Relaxed structures: Cmcm Ta3N5(110) on P4/nmm SnO(001)

1 cell of Ta3N5(110) on 4 of SnO(001), with [1-10] along [110]; the film is strained by +4.6% and −1.9% in the plane and −0.7% along its normal. The learned potential PET-MAD placed the film on the substrate, for up to three pairs of terminations. DFT then relaxed up to 6 Å on each side of the interface, with the rest of the substrate held and the rest of the film rigid, and the same atoms of each slab alone.

The interface (70 N, 40 O, 40 Sn and 42 Ta atoms), relaxed in r2SCAN+rVV10:
192
Lattice="3.7972 3.7972 0 -7.5945 7.5945 0 0 0 61.44" pbc="T T F"
Sn -0.005 1.901 6.815
Sn -3.802 5.698 6.815
Sn -0.005 5.698 6.815
Sn -3.802 9.496 6.815
O 1.893 1.902 7.977
O -0.006 3.801 7.977
O 3.792 3.801 7.977
O -1.905 5.699 7.977
O 1.892 5.699 7.977
O -3.803 7.598 7.977
O -0.006 7.598 7.977
O -1.905 9.496 7.977
Sn -1.903 3.801 9.129
Sn 1.894 3.801 9.129
Sn -5.7 7.598 9.129
Sn -1.903 7.598 9.129
Sn 0 1.899 11.721
Sn -3.797 5.696 11.721
Sn 0 5.696 11.721
Sn -3.797 9.493 11.721
O 0 0 12.873
O -1.899 1.899 12.873
O 1.899 1.899 12.873
O -3.797 3.797 12.873
O 0 3.797 12.873
O -5.696 5.696 12.873
O -1.899 5.696 12.873
O -3.797 7.594 12.873
Sn -1.899 3.797 14.024
Sn 1.899 3.797 14.024
Sn -5.696 7.594 14.024
Sn -1.899 7.594 14.024
Sn 0 1.899 16.492
Sn -3.797 5.696 16.492
Sn 0 5.696 16.492
Sn -3.797 9.493 16.492
O 0 0 17.643
O -1.899 1.899 17.643
O 1.899 1.899 17.643
O -3.797 3.797 17.643
O 0 3.797 17.643
O -5.696 5.696 17.643
O -1.899 5.696 17.643
O -3.797 7.594 17.643
Sn -1.899 3.797 18.795
Sn 1.899 3.797 18.795
Sn -5.696 7.594 18.795
Sn -1.899 7.594 18.795
Sn 0 1.899 21.262
Sn -3.797 5.696 21.262
Sn 0 5.696 21.262
Sn -3.797 9.493 21.262
O 0 0 22.414
O -1.899 1.899 22.414
O 1.899 1.899 22.414
O -3.797 3.797 22.414
O 0 3.797 22.414
O -5.696 5.696 22.414
O -1.899 5.696 22.414
O -3.797 7.594 22.414
Sn -1.899 3.797 23.566
Sn 1.899 3.797 23.566
Sn -5.696 7.594 23.566
Sn -1.899 7.594 23.566
Sn 0.132 2.027 26.123
Sn -0.009 5.695 26.215
Sn -3.794 9.48 26.216
Sn -3.962 5.527 26.301
O -1.796 2.066 27.125
O -7.422 7.694 27.124
O -2.041 5.517 27.336
O -3.971 7.448 27.336
O 2.015 2.026 27.424
O 0.133 3.911 27.425
O -0.155 7.432 27.565
O -2.057 9.334 27.566
Sn -1.838 3.708 28.482
Sn 2.035 3.928 28.543
Sn -2.087 7.402 28.536
Sn -5.78 7.65 28.481
N -0.869 5.867 30.862
N -3.618 8.615 30.86
N 1.045 2.935 31.143
Ta -2.84 6.643 31.32
Ta -0.83 3.886 31.5
Ta -5.598 8.654 31.498
N -2.953 4.603 31.694
N -4.882 6.531 31.691
N -1.765 2.153 32.044
N -7.331 7.718 32.042
Ta 0.199 6.737 32.338
Ta -2.747 9.683 32.335
Ta 2.109 3.998 32.617
N -2.016 7.469 32.815
N -0.023 4.498 33.091
N -4.986 9.459 33.09
N 0.104 6.956 34.405
N -2.529 9.59 34.402
N 2.124 4.011 34.661
Ta -1.946 7.539 34.84
Ta -0.039 4.8 35.073
Ta -4.684 9.446 35.071
N -1.93 5.547 35.388
N -3.938 7.556 35.387
N -0.785 3.136 35.729
N -6.349 8.702 35.727
Ta -2.708 3.892 36.018
Ta -5.597 6.777 36.014
Ta -0.755 1.133 36.23
N -1.013 8.473 36.37
N 0.985 5.515 36.625
N -3.963 10.468 36.626
N -2.749 4.102 38.026
N -5.388 6.74 38.023
N -0.751 1.139 38.283
Ta -1.009 8.48 38.423
Ta 0.942 5.724 38.633
Ta -3.76 10.43 38.635
N -0.973 6.483 38.944
N -2.994 8.509 38.955
N 0.162 4.079 39.301
N -5.41 9.651 39.297
Ta -1.757 4.843 39.617
Ta -4.646 7.728 39.613
Ta 0.196 2.083 39.829
N -3.86 5.627 39.969
N -1.862 2.669 40.224
N -6.809 7.622 40.225
N -1.798 5.052 41.625
N -4.437 7.691 41.621
N 0.2 2.09 41.881
Ta -3.855 5.634 42.022
Ta -1.905 2.877 42.232
Ta -6.607 7.584 42.234
N -0.022 7.434 42.543
N -2.043 9.46 42.553
N 1.113 5.03 42.9
N -4.459 10.602 42.895
Ta -0.806 5.794 43.215
Ta -3.695 8.679 43.212
Ta 1.147 3.034 43.428
N -2.909 6.577 43.568
N -0.911 3.619 43.823
N -5.858 8.573 43.823
N -0.847 6.003 45.224
N -3.486 8.642 45.22
N 1.151 3.041 45.48
Ta -2.905 6.585 45.62
Ta -0.954 3.828 45.831
Ta -5.656 8.534 45.833
N -2.869 4.587 46.142
N -4.89 6.614 46.152
N -1.733 2.183 46.498
N -7.306 7.756 46.494
Ta 0.144 6.745 46.814
Ta -2.744 9.63 46.81
Ta 2.098 3.985 47.027
N -1.958 7.528 47.166
N 0.04 4.57 47.422
N -4.907 9.524 47.422
N 0.104 6.954 48.822
N -2.535 9.593 48.819
N 2.102 3.991 49.079
Ta -1.954 7.535 49.219
Ta -0.003 4.779 49.429
Ta -4.705 9.485 49.431
N -1.918 5.538 49.741
N -3.939 7.564 49.751
N -0.785 3.119 50.021
N -6.363 8.699 50.022
Ta -2.69 3.872 50.374
Ta -5.607 6.791 50.375
Ta -0.756 1.13 50.583
N -1.032 8.46 50.795
N 0.99 5.531 51.035
N -3.955 10.473 51.039
N -2.641 4.18 52.359
N -5.305 6.848 52.36
N -0.66 1.231 52.603
Ta -1.018 8.464 52.891
Ta 0.946 5.738 53.134
Ta -3.743 10.426 53.136
N -0.909 6.534 53.438
N -2.946 8.574 53.445
N 0.289 4.097 53.744
N -5.385 9.771 53.75
Ta -1.876 4.776 53.931
Ta -4.708 7.607 53.933
Ta 0.175 2.065 54.07
N -3.727 5.754 54.297
N -1.73 2.811 54.6
N -6.671 7.753 54.601

The strained slab of Cmcm Ta3N5(110) alone (70 N and 42 Ta atoms), relaxed in r2SCAN+rVV10:
112
Lattice="3.7972 3.7972 0 -7.5945 7.5945 0 0 0 38.4" pbc="T T F"
N -0.951 5.888 7.316
N -3.596 8.533 7.314
N 1.058 2.947 7.663
Ta -2.84 6.644 7.841
Ta -0.82 3.917 7.996
Ta -5.567 8.663 7.994
N -2.957 4.6 8.211
N -4.885 6.527 8.21
N -1.779 2.158 8.485
N -7.327 7.705 8.483
Ta 0.189 6.746 8.801
Ta -2.738 9.673 8.799
Ta 2.129 4.018 9.046
N -2.032 7.453 9.327
N -0.058 4.52 9.567
N -4.963 9.424 9.566
N 0.115 6.957 10.878
N -2.529 9.601 10.875
N 2.125 4.012 11.124
Ta -1.948 7.538 11.336
Ta -0.029 4.803 11.557
Ta -4.682 9.457 11.556
N -1.92 5.554 11.883
N -3.932 7.566 11.882
N -0.781 3.139 12.202
N -6.347 8.707 12.2
Ta -2.703 3.898 12.494
Ta -5.592 6.782 12.49
Ta -0.75 1.138 12.706
N -1.009 8.478 12.846
N 0.99 5.52 13.101
N -3.958 10.474 13.102
N -2.744 4.107 14.502
N -5.383 6.746 14.498
N -0.746 1.144 14.758
Ta -1.004 8.486 14.899
Ta 0.947 5.729 15.109
Ta -3.755 10.435 15.111
N -0.968 6.488 15.42
N -2.989 8.514 15.431
N 0.167 4.084 15.777
N -5.405 9.656 15.772
Ta -1.752 4.848 16.093
Ta -4.641 7.733 16.089
Ta 0.201 2.089 16.305
N -3.855 5.632 16.445
N -1.857 2.674 16.7
N -6.804 7.627 16.701
N -1.793 5.058 18.101
N -4.432 7.697 18.097
N 0.205 2.095 18.357
Ta -3.85 5.639 18.498
Ta -1.9 2.883 18.708
Ta -6.602 7.589 18.71
N -0.017 7.439 19.019
N -2.038 9.465 19.029
N 1.118 5.035 19.375
N -4.454 10.607 19.371
Ta -0.801 5.799 19.691
Ta -3.69 8.684 19.688
Ta 1.152 3.039 19.904
N -2.904 6.583 20.044
N -0.906 3.625 20.299
N -5.853 8.578 20.299
N -0.842 6.009 21.699
N -3.481 8.648 21.696
N 1.156 3.046 21.956
Ta -2.9 6.59 22.096
Ta -0.949 3.834 22.306
Ta -5.651 8.54 22.308
N -2.864 4.593 22.618
N -4.885 6.619 22.628
N -1.729 2.189 22.974
N -7.301 7.761 22.97
Ta 0.149 6.75 23.29
Ta -2.74 9.635 23.286
Ta 2.102 3.99 23.503
N -1.953 7.533 23.642
N 0.045 4.576 23.898
N -4.903 9.529 23.898
N 0.109 6.959 25.298
N -2.531 9.598 25.295
N 2.107 3.997 25.555
Ta -1.949 7.541 25.695
Ta 0.002 4.785 25.905
Ta -4.7 9.491 25.907
N -1.913 5.543 26.217
N -3.934 7.57 26.227
N -0.78 3.124 26.497
N -6.358 8.705 26.498
Ta -2.685 3.877 26.85
Ta -5.602 6.796 26.851
Ta -0.751 1.135 27.059
N -1.027 8.466 27.271
N 0.995 5.536 27.511
N -3.95 10.478 27.515
N -2.636 4.185 28.835
N -5.3 6.853 28.836
N -0.655 1.236 29.078
Ta -1.013 8.47 29.367
Ta 0.951 5.744 29.609
Ta -3.739 10.431 29.612
N -0.904 6.539 29.914
N -2.941 8.579 29.921
N 0.294 4.102 30.22
N -5.38 9.776 30.225
Ta -1.871 4.781 30.407
Ta -4.704 7.613 30.409
Ta 0.18 2.07 30.546
N -3.722 5.759 30.773
N -1.725 2.817 31.076
N -6.666 7.758 31.077
